Relaxed structures from a DFT study of antisite disorder in Mo3Al (Pm-3n); long-range order parameter 0.00, where 1 is ordered and 0 random

They can include metastable forms, forms that only their symmetry keeps from distorting, and reference structures, such as a clean host or a free molecule. Many lattices were held, and may come from another functional. Learned potentials proposed many of the starting structures, and made any amorphous part.

A periodic cell (48 Al and 144 Mo atoms), relaxed in PBEsol with the lattice free:
192
Lattice="0.02 -9.9003 -9.939 -0.0593 -9.9042 9.9429 -14.8845 -0.0295 0.0596" pbc="T T T"
Al -0.005 -9.932 -9.902
Al -2.491 -12.34 -7.469
Al -6.206 -10.083 -7.49
Al -13.63 -9.966 -7.421
Mo -11.078 -9.86 -7.356
Mo -8.738 -9.901 -7.385
Mo -1.304 -9.859 -7.417
Mo -3.642 -9.847 -7.43
Mo -7.387 -7.554 -7.373
Mo -4.97 -12.372 -6.285
Mo -9.966 -12.405 -6.191
Al -9.869 -7.455 -6.162
Al -4.848 -7.385 -6.204
Al -0.056 -7.392 -6.223
Mo -14.877 -12.37 -6.132
Mo -4.976 -14.781 -4.956
Mo -2.503 -13.584 -4.999
Mo -7.447 -13.54 -4.978
Mo -2.508 -11.121 -4.96
Mo -5 -9.879 -4.989
Mo 0.001 -9.838 -4.977
Mo -2.512 -8.624 -5.005
Mo -2.496 -6.195 -4.992
Mo -9.911 -14.854 -4.943
Mo -0.019 -14.788 -4.948
Mo -12.406 -13.617 -4.915
Mo -12.437 -11.16 -4.935
Mo -7.471 -11.227 -4.927
Mo -9.919 -9.961 -4.873
Mo -12.337 -8.707 -4.94
Mo -12.418 -6.218 -4.927
Mo -7.418 -6.163 -4.913
Mo -9.913 -5.027 -4.904
Mo -4.97 -4.96 -4.931
Al -7.481 -8.689 -4.797
Al -9.97 -12.451 -3.671
Al -4.967 -12.323 -3.743
Mo -0.02 -12.341 -3.73
Mo -4.993 -7.418 -3.651
Mo -0.014 -7.4 -3.669
Mo -9.886 -7.513 -3.609
Al -3.741 -14.892 -2.535
Mo -1.189 -14.854 -2.456
Mo -8.671 -14.827 -2.456
Mo -6.269 -14.839 -2.524
Al -2.481 -12.407 -2.501
Mo -6.127 -9.927 -2.459
Mo -3.706 -9.933 -2.507
Mo -1.24 -9.899 -2.485
Mo -2.492 -7.441 -2.499
Al -6.177 -4.973 -2.538
Mo -1.234 -4.91 -2.469
Mo -12.433 -17.33 -2.428
Mo -13.65 -14.913 -2.412
Mo -11.174 -14.853 -2.435
Mo -12.443 -12.418 -2.419
Mo -7.396 -12.34 -2.432
Mo -11.239 -9.968 -2.402
Mo -13.642 -9.907 -2.412
Al -8.672 -9.862 -2.394
Mo -12.399 -7.455 -2.443
Mo -7.435 -7.423 -2.393
Mo -13.622 -4.951 -2.398
Mo -11.165 -4.993 -2.417
Mo -8.735 -4.993 -2.43
Mo -3.633 -4.964 -2.436
Mo -2.49 -2.479 -2.411
Mo -4.986 -17.352 -1.321
Mo -14.853 -12.364 -1.254
Mo -9.943 -2.49 -1.287
Mo -4.962 -2.508 -1.259
Mo -9.939 -17.359 -1.22
Mo -0.029 -17.358 -1.227
Al -9.937 -12.48 -1.167
Mo -4.971 -12.363 -1.201
Mo -9.911 -7.482 -1.173
Mo -4.982 -7.433 -1.23
Mo -0.016 -7.446 -1.234
Al -14.858 -2.446 -1.144
Mo -2.549 -18.629 -0.062
Al -2.397 -16.121 -0.079
Al -5.054 -14.848 -0.063
Mo -7.446 -18.6 0.049
Mo -7.45 -16.124 0.043
Al -14.833 -14.892 0.045
Al -2.444 -13.62 -0.029
Al -12.454 -11.181 0.035
Mo -7.481 -11.174 0.029
Al -2.491 -11.102 -0.04
Mo -9.941 -9.999 0.049
Mo -4.956 -9.93 0.03
Mo -7.444 -8.761 0.029
Mo -2.499 -8.597 0.02
Mo -2.466 -6.274 0.001
Mo -9.956 -4.982 0.024
Al -4.881 -4.978 0.011
Al -0.02 -4.974 0.037
Al -12.363 -3.733 -0.007
Al -7.54 -3.693 -0.012
Al -2.492 -3.728 0.044
Mo -12.397 -1.188 0.032
Mo -7.499 -1.161 0.016
Mo -2.483 -1.196 -0.01
Mo -12.443 -18.626 0.063
Mo -12.393 -16.113 0.07
Mo -9.923 -14.862 0.087
Mo -12.39 -13.728 0.123
Mo -7.482 -13.647 0.058
Mo -14.899 -9.931 0.094
Mo -12.396 -8.638 0.086
Mo -12.395 -6.297 0.072
Al -7.537 -6.252 0.058
Mo -14.914 -17.407 1.203
Al -5.035 -17.358 1.218
Mo -9.903 -17.338 1.2
Al -9.959 -2.424 1.233
Al -14.817 -12.422 1.278
Al -5.117 -12.355 1.291
Mo -9.924 -7.491 1.291
Mo -14.898 -7.414 1.332
Mo -5.014 -7.405 1.28
Mo -5.029 -2.508 1.277
Mo -9.944 -12.393 1.377
Mo -14.864 -2.492 1.431
Mo -2.519 -17.269 2.383
Mo -1.254 -14.894 2.428
Mo -7.509 -2.54 2.447
Al -12.429 -17.352 2.491
Mo -6.287 -14.897 2.528
Al -11.191 -14.805 2.546
Mo -2.434 -12.394 2.465
Mo -6.217 -9.95 2.529
Al -11.182 -9.911 2.462
Mo -8.655 -9.93 2.532
Mo -3.747 -9.943 2.545
Mo -1.283 -9.871 2.506
Mo -7.481 -7.413 2.525
Mo -3.672 -4.979 2.468
Mo -11.128 -4.941 2.509
Mo -8.756 -4.94 2.478
Mo -1.307 -4.931 2.464
Mo -12.389 -2.51 2.487
Mo -8.647 -14.967 2.587
Mo -13.75 -14.945 2.594
Al -3.746 -14.788 2.636
Mo -12.495 -12.378 2.567
Mo -7.514 -12.433 2.551
Mo -13.748 -9.94 2.569
Mo -12.423 -7.469 2.587
Mo -2.507 -7.439 2.554
Al -13.663 -5.015 2.614
Al -6.204 -4.97 2.588
Mo -0.101 -12.455 3.703
Mo -5.007 -7.405 3.74
Mo -10.029 -12.409 3.798
Al -5.012 -12.39 3.78
Mo -9.938 -7.454 3.772
Mo -14.903 -7.409 3.82
Mo -0.075 -14.846 4.973
Mo -12.465 -13.716 5.03
Mo -7.484 -13.639 5.025
Mo -2.545 -13.61 4.99
Al -12.433 -11.187 5.046
Mo -7.481 -11.167 5.009
Mo -2.556 -11.217 4.996
Mo -9.974 -9.926 4.973
Mo -4.996 -9.927 4.996
Al -0.1 -9.942 4.953
Mo -7.476 -8.742 5.006
Al -2.545 -8.671 5.013
Al -7.471 -6.206 5.038
Mo -12.423 -6.135 4.998
Mo -2.531 -6.133 5.01
Al -12.48 -8.655 5.081
Mo -9.963 -7.419 6.241
Mo -4.992 -7.384 6.214
Mo -10.017 -12.396 6.251
Mo -5 -12.419 6.304
Al -0.099 -12.391 6.251
Mo -14.92 -7.445 6.258
Mo -11.215 -9.876 7.415
Mo -3.793 -9.884 7.433
Mo -1.281 -9.911 7.426
Mo -2.497 -7.401 7.432
Mo -12.461 -12.401 7.486
Al -7.531 -12.381 7.484
Mo -13.731 -9.919 7.511
Mo -8.744 -9.907 7.479
Mo -6.247 -9.934 7.478
Mo -7.491 -7.444 7.477
Al -5.005 -9.951 9.918
Al -10.004 -9.914 9.946

A periodic cell (48 Al and 144 Mo atoms), relaxed in PBEsol with the lattice free:
192
Lattice="4.9527 -9.9148 4.9744 14.8545 4.9685 0.0256 0.0276 4.9626 14.9056" pbc="T T T"
Al 9.917 2.506 1.227
Mo 14.835 2.488 1.2
Al 11.114 -0.053 2.381
Mo 7.422 2.474 2.427
Mo 2.468 -2.489 2.486
Mo 7.466 -2.498 2.495
Mo 3.782 -0.068 2.498
Al 1.25 0.004 2.496
Mo 6.202 -0.037 2.488
Mo 8.604 0.015 2.503
Mo 16.09 0.008 2.51
Mo 13.557 4.929 2.489
Mo 13.658 0.034 2.56
Mo 12.315 2.413 2.593
Mo 9.954 -2.446 3.712
Al 14.807 -2.439 3.745
Mo 4.964 -2.516 3.819
Mo 4.995 2.448 3.797
Mo 9.832 2.494 3.761
Al 14.847 2.48 3.756
Mo 9.91 0.092 4.9
Mo 2.511 1.157 4.924
Al 7.422 1.249 4.929
Al 7.25 -6.212 4.964
Al 12.524 -6.185 4.976
Mo 4.883 -4.997 4.984
Al 9.908 -4.885 4.996
Mo 14.9 -4.869 4.973
Mo 19.79 -4.94 5.018
Mo 2.431 -3.689 4.989
Mo 7.455 -3.684 5.005
Al 12.373 -3.708 5.001
Al 17.369 -3.742 5.01
Mo 2.468 -1.273 4.983
Mo 7.478 -1.295 4.998
Al 17.35 -1.225 5.011
Mo 4.985 -0.015 4.995
Mo 14.89 -0.033 5.034
Mo 7.406 3.824 4.972
Mo 12.427 3.807 5.042
Mo 14.885 4.924 5.016
Al 9.94 4.959 4.978
Mo 7.467 -8.758 5.063
Al 12.357 -1.19 5.073
Al 12.452 1.277 5.112
Mo 4.996 -2.489 6.207
Mo 9.959 -2.423 6.22
Mo 4.972 2.467 6.218
Al 9.954 -7.637 6.26
Al 5.052 -7.479 6.255
Mo 14.979 -2.437 6.291
Mo 14.832 2.445 6.317
Al 10.005 2.489 6.27
Mo 3.822 -5.027 7.439
Mo 11.25 -5.003 7.375
Mo 16.128 -5.013 7.44
Mo 13.628 -4.934 7.437
Mo 6.252 -0.003 7.422
Mo 8.682 0.013 7.435
Mo 11.156 0.045 7.419
Mo 7.511 -7.429 7.508
Mo 6.183 -5.039 7.476
Al 8.718 -4.874 7.527
Mo 2.539 -2.517 7.471
Al 7.439 -2.512 7.474
Al 12.424 -2.474 7.526
Mo 17.402 -2.483 7.503
Mo 1.35 0.01 7.498
Mo 3.741 -0.02 7.47
Mo 13.57 0.03 7.479
Al 16.125 0.005 7.491
Mo 2.518 2.504 7.462
Al 7.437 2.498 7.467
Mo 12.381 2.55 7.53
Al 13.674 5.003 7.461
Al 8.65 5.109 7.471
Mo 11.159 4.954 7.579
Mo 4.967 2.489 8.633
Mo 9.928 -2.479 8.691
Mo 14.89 -2.462 8.727
Mo 4.983 -2.438 8.73
Mo 14.91 2.514 8.66
Mo 14.914 7.425 8.73
Mo 5.033 -7.527 8.794
Mo 9.906 2.488 8.805
Al 7.447 3.76 9.842
Mo 9.902 -4.956 9.938
Al 4.991 -4.948 9.939
Mo 7.492 -3.733 9.931
Al 2.538 -1.25 9.917
Al 7.46 -1.236 9.933
Mo 5.023 0.02 9.907
Mo 9.871 0.019 9.935
Mo 14.84 0.001 9.913
Mo 17.313 1.16 9.945
Al 2.468 1.251 9.919
Mo 2.51 3.791 9.94
Mo 12.413 6.287 9.927
Al 7.432 -6.228 10.007
Mo 12.408 -3.712 9.968
Mo 17.328 -3.719 9.984
Mo 12.37 -1.196 9.982
Mo 17.354 -1.244 9.958
Mo 12.349 1.195 10.008
Mo 7.368 1.257 9.991
Al 12.335 3.738 9.997
Mo 9.893 5.046 9.976
Mo 14.832 4.95 9.959
Mo 9.876 -2.432 11.109
Mo 4.959 -7.464 11.208
Mo 4.934 -2.463 11.183
Mo 14.858 -2.445 11.206
Al 14.86 2.423 11.177
Al 4.89 2.467 11.157
Mo 9.867 2.547 11.187
Mo 14.903 7.459 11.192
Mo 6.202 -4.937 12.403
Mo 8.67 -4.922 12.43
Mo 11.06 -4.903 12.441
Mo 7.419 -2.455 12.409
Mo 17.356 -2.498 12.443
Mo 12.344 -2.428 12.441
Mo 3.73 0.008 12.373
Mo 6.206 0.035 12.415
Mo 8.646 0.026 12.448
Mo 11.068 0.032 12.448
Al 13.623 -0.035 12.396
Mo 18.568 0.014 12.446
Mo 2.496 2.474 12.414
Mo 7.386 2.528 12.38
Mo 17.295 2.487 12.397
Mo 3.642 4.927 12.392
Mo 16.102 4.938 12.401
Mo 11.216 4.975 12.394
Mo 13.641 4.964 12.432
Al 12.413 7.466 12.445
Mo 16.164 0.011 12.466
Mo 12.408 2.461 12.453
Al 8.682 5.021 12.457
Al 6.185 5.056 12.478
Mo 4.961 -2.454 13.641
Al 9.868 -2.438 13.644
Mo 9.895 7.456 13.596
Mo 14.855 -2.445 13.664
Mo 4.971 2.525 13.665
Mo 9.901 2.525 13.671
Mo 14.822 2.522 13.668
Mo 14.865 7.453 13.687
Mo 4.965 -4.933 14.893
Mo 9.944 -4.933 14.937
Mo 7.461 -3.7 14.905
Mo 12.388 -1.295 14.899
Mo 17.341 -1.229 14.933
Al 4.974 0.031 14.892
Al 14.87 0.032 14.922
Mo 2.511 1.242 14.908
Mo 7.428 1.258 14.93
Al 12.251 1.253 14.891
Mo 17.346 1.269 14.915
Mo 7.436 3.709 14.879
Mo 17.388 3.711 14.899
Mo 12.381 3.808 14.903
Mo 4.949 4.87 14.895
Mo 14.899 4.939 14.928
Mo 9.925 4.99 14.887
Mo 7.45 6.161 14.905
Mo 12.378 -3.61 14.979
Mo 7.436 -1.227 14.956
Mo 9.862 0 14.965
Mo 2.473 3.699 14.956
Mo 12.397 6.21 14.96
Mo 12.351 8.633 14.96
Mo 4.979 -2.456 16.146
Mo 9.926 2.511 16.125
Mo 9.918 -2.53 16.152
Mo 14.9 -2.43 16.196
Al 5.002 2.453 16.195
Al 14.99 2.502 16.153
Al 12.402 2.509 17.329
Mo 6.189 -4.951 17.403
Al 7.439 -2.509 17.423
Mo 12.372 -2.391 17.447
Mo 3.733 0.03 17.401
Mo 6.232 0.002 17.43
Mo 11.171 0.016 17.388
Mo 18.591 0.023 17.429
Mo 16.145 0.059 17.366
Al 17.401 2.515 17.357
Mo 8.668 -0.046 17.494
Mo 13.654 0.046 17.468
Al 9.919 -2.564 18.635
Mo 4.919 -2.485 18.606

A periodic cell (48 Al and 144 Mo atoms), relaxed in PBEsol with the lattice free:
192
Lattice="0.0093 -9.9192 -9.9335 -0.0401 -9.9215 9.9358 -14.8473 -4.9832 0.0378" pbc="T T T"
Al -14.799 -14.901 -9.875
Al -4.922 -12.419 -8.672
Al -9.783 -12.34 -8.622
Mo -2.469 -12.402 -7.487
Mo -3.678 -9.966 -7.485
Mo -6.126 -9.928 -7.458
Al -11.12 -14.974 -7.359
Mo -13.656 -14.943 -7.406
Mo -8.57 -14.868 -7.45
Al -12.384 -12.448 -7.391
Mo -7.355 -12.393 -7.412
Mo -1.203 -9.954 -7.402
Mo -14.83 -12.437 -6.171
Al -0.017 -12.402 -6.236
Mo -9.861 -12.462 -6.085
Mo -4.953 -12.411 -6.143
Al -7.357 -16.176 -5.01
Mo -4.911 -14.925 -4.971
Mo -12.375 -13.701 -4.974
Mo -2.445 -13.575 -4.957
Mo -12.371 -11.167 -4.971
Mo -9.895 -9.92 -4.972
Mo -4.918 -9.91 -4.955
Mo -7.415 -8.692 -4.953
Mo -2.444 -8.653 -4.981
Mo -12.443 -18.631 -4.921
Mo -12.31 -16.135 -4.925
Mo -9.897 -14.989 -4.916
Al -14.827 -14.877 -4.913
Mo -0.053 -14.847 -4.923
Al -7.4 -13.668 -4.942
Mo -2.441 -11.164 -4.925
Mo -7.402 -11.109 -4.93
Mo -14.84 -9.948 -4.928
Mo -2.49 -6.296 -4.928
Mo -9.886 -12.45 -3.8
Al -9.98 -17.464 -3.681
Al -14.834 -17.375 -3.655
Mo -4.953 -17.436 -3.723
Mo -14.824 -12.439 -3.676
Mo -4.986 -12.409 -3.709
Mo -9.9 -7.458 -3.749
Mo -4.944 -7.427 -3.696
Al -7.423 -17.363 -2.469
Mo -6.202 -14.904 -2.467
Mo -3.826 -14.867 -2.51
Mo -12.37 -12.432 -2.513
Mo -7.469 -12.397 -2.5
Mo -13.604 -9.93 -2.466
Mo -11.157 -9.948 -2.468
Mo -6.195 -9.902 -2.455
Mo -3.748 -9.934 -2.479
Mo -1.246 -9.948 -2.496
Mo -12.404 -7.469 -2.451
Mo -6.26 -4.939 -2.459
Mo -1.189 -4.947 -2.493
Mo -11.156 -19.86 -2.405
Mo -13.598 -19.83 -2.42
Mo -8.775 -19.793 -2.407
Mo -12.398 -17.393 -2.419
Al -2.49 -17.356 -2.412
Mo -13.588 -14.926 -2.419
Mo -11.127 -14.942 -2.386
Al -1.274 -14.901 -2.416
Mo -8.654 -14.808 -2.405
Al -2.527 -12.407 -2.446
Mo -8.679 -9.936 -2.447
Mo -2.468 -7.479 -2.428
Mo -7.494 -7.41 -2.444
Al -3.716 -5.077 -2.433
Al -9.977 -12.411 -1.269
Mo -4.995 -7.395 -1.26
Al -9.927 -17.365 -1.162
Mo -4.948 -17.412 -1.219
Mo -0.057 -17.373 -1.214
Mo -14.848 -12.409 -1.212
Mo -5.019 -12.401 -1.217
Al -9.971 -7.418 -1.242
Mo -0.044 -2.451 -1.246
Mo -14.839 -17.361 -1.11
Mo -2.479 -3.762 -0.055
Mo -7.396 -21.092 0.025
Mo -4.939 -19.863 -0.008
Mo -7.438 -18.579 0.002
Al -12.387 -16.132 0.014
Mo -2.504 -16.041 -0.003
Mo -14.825 -14.871 0.027
Mo -4.976 -14.913 0.008
Mo -0.027 -14.906 -0.009
Al -7.349 -13.679 -0.031
Mo -12.322 -13.592 0.031
Mo -2.518 -13.647 -0.007
Mo -12.375 -11.193 0.021
Al -7.378 -11.167 0.01
Mo -2.515 -11.111 0.001
Mo -14.834 -9.94 0.021
Mo -9.869 -9.938 -0.003
Mo -5.013 -9.885 -0.002
Mo -12.349 -8.68 0.034
Mo -7.503 -8.655 0.001
Mo -2.476 -8.695 0.023
Mo -2.509 -6.186 0.01
Al -7.362 -6.134 0.019
Al -4.961 -4.892 -0.008
Mo -7.38 -3.595 0.014
Al -2.415 -1.245 -0.049
Mo -12.413 -23.594 0.059
Mo -12.353 -21.115 0.068
Mo -9.885 -19.828 0.098
Mo -12.372 -18.684 0.064
Al -2.489 -18.566 0.082
Mo -7.434 -16.206 0.055
Mo -9.857 -14.881 0.071
Mo -12.313 -6.211 0.065
Mo -9.863 -4.888 0.098
Mo -14.847 -17.39 1.21
Mo -4.992 -12.402 1.227
Al -10.011 -12.33 1.238
Mo -0.018 -7.38 1.223
Mo -0.02 -2.524 1.168
Mo -14.867 -22.346 1.299
Mo -4.939 -17.379 1.275
Al -9.949 -7.464 1.253
Mo -4.972 -7.411 1.251
Mo -9.968 -17.305 1.37
Mo -2.47 -12.385 2.408
Al -3.751 -9.93 2.361
Mo -13.706 -19.87 2.505
Mo -8.607 -19.889 2.495
Mo -12.415 -17.379 2.472
Al -7.41 -17.403 2.511
Al -2.482 -17.338 2.491
Mo -13.73 -14.918 2.492
Mo -6.141 -14.917 2.494
Mo -3.752 -14.876 2.511
Mo -1.264 -14.857 2.499
Mo -7.535 -12.458 2.483
Al -13.632 -9.961 2.497
Mo -8.716 -9.961 2.472
Mo -6.26 -9.956 2.484
Mo -11.099 -9.923 2.466
Mo -1.194 -9.946 2.523
Mo -12.364 -7.501 2.546
Mo -7.446 -7.466 2.452
Al -2.473 -7.445 2.454
Mo -6.179 -4.962 2.495
Mo -3.702 -4.961 2.5
Mo -1.317 -4.925 2.54
Al -11.165 -19.841 2.55
Al -8.672 -14.968 2.626
Al -11.186 -14.907 2.552
Mo -12.386 -12.418 2.574
Al -14.813 -17.403 3.749
Mo -9.931 -17.365 3.732
Mo -4.967 -17.372 3.749
Mo -9.984 -12.544 3.747
Mo -4.941 -12.411 3.663
Mo -5.002 -7.476 3.687
Mo -9.795 -7.44 3.751
Mo -0.021 -7.401 3.756
Mo -12.421 -18.626 4.949
Al -2.455 -13.684 4.872
Mo -7.472 -11.179 4.935
Al -2.43 -11.18 4.903
Al -9.946 -9.969 4.944
Mo -4.97 -9.997 4.898
Al -2.502 -6.185 4.938
Mo -12.444 -16.201 5
Mo -7.429 -16.127 4.99
Mo -14.871 -14.905 5.023
Mo -9.975 -14.881 5.036
Mo -4.951 -14.861 5.007
Mo -7.493 -13.691 4.961
Mo -12.424 -11.126 4.995
Mo -7.456 -8.81 5.035
Al -2.482 -8.69 4.998
Al -12.476 -13.665 5.053
Al -5.247 -12.456 6.174
Mo -0.138 -12.445 6.246
Mo -14.867 -12.414 6.269
Al -9.97 -12.374 6.254
Mo -2.653 -12.427 7.398
Al -3.753 -9.869 7.443
Mo -13.636 -14.918 7.508
Mo -11.2 -14.89 7.476
Mo -8.723 -14.865 7.496
Mo -12.428 -12.393 7.493
Al -7.555 -12.355 7.493
Mo -1.199 -9.954 7.455
Al -6.242 -9.892 7.478
Mo -4.903 -12.316 8.665
Mo -9.985 -12.447 8.764
